Relaxed point defects in Be2SnSiP4 (I-4)

Each is one defect in a periodic cell, named by the atoms that it adds and removes. Nearby atoms may have rearranged, and its site needn't be the most stable one. Unless it was free, the lattice is the bulk crystal's, which may come from another functional.

One interstitial H atom (Be10HP20Si5Sn5), relaxed in r2SCAN with the lattice free:
41
Lattice="-2.6001 -7.9158 5.2614 7.9143 -2.679 5.2579 2.582 7.9451 5.2961" pbc="T T T"
Si 2.634 -0.02 2.61
Be -0.29 -2.27 2.915
P 3.83 1.457 3.848
P 1.43 -1.47 3.89
P 1.418 3.803 3.89
Sn 0.049 -5.274 5.244
Sn 5.271 -0.032 5.248
Be 2.585 2.565 5.217
Be -2.583 -7.895 5.254
Be 2.632 -2.657 5.268
P 4 3.594 6.468
P 6.717 -3.801 6.642
P -1.434 -6.709 6.655
P 1.496 -3.84 6.677
P 3.755 -1.419 6.664
P 6.791 1.364 6.669
P 1.455 1.474 6.705
H 3.305 4.458 7.385
Be 2.653 -5.287 7.89
Si 0.004 -2.629 7.907
Si 5.245 -2.62 7.891
Be 7.928 -0.055 7.906
Be 2.611 0.017 7.908
Si 5.357 2.534 7.951
P 4.099 -4.148 9.117
P 6.464 -1.161 9.141
P 1.178 -1.13 9.149
P 6.471 -6.455 9.161
P 4.052 1.137 9.163
P 6.436 4.125 9.158
Sn 2.711 -2.589 10.457
Sn 7.897 -2.647 10.545
Sn 7.886 2.622 10.538
Be 5.285 -5.285 10.554
Be 5.265 -0.008 10.558
P 6.429 -4.092 11.954
P 4.116 -1.21 11.968
P 6.395 1.214 11.955
Be 5.278 -2.652 13.188
Si 7.881 0.012 13.175
P 6.702 -1.487 14.413
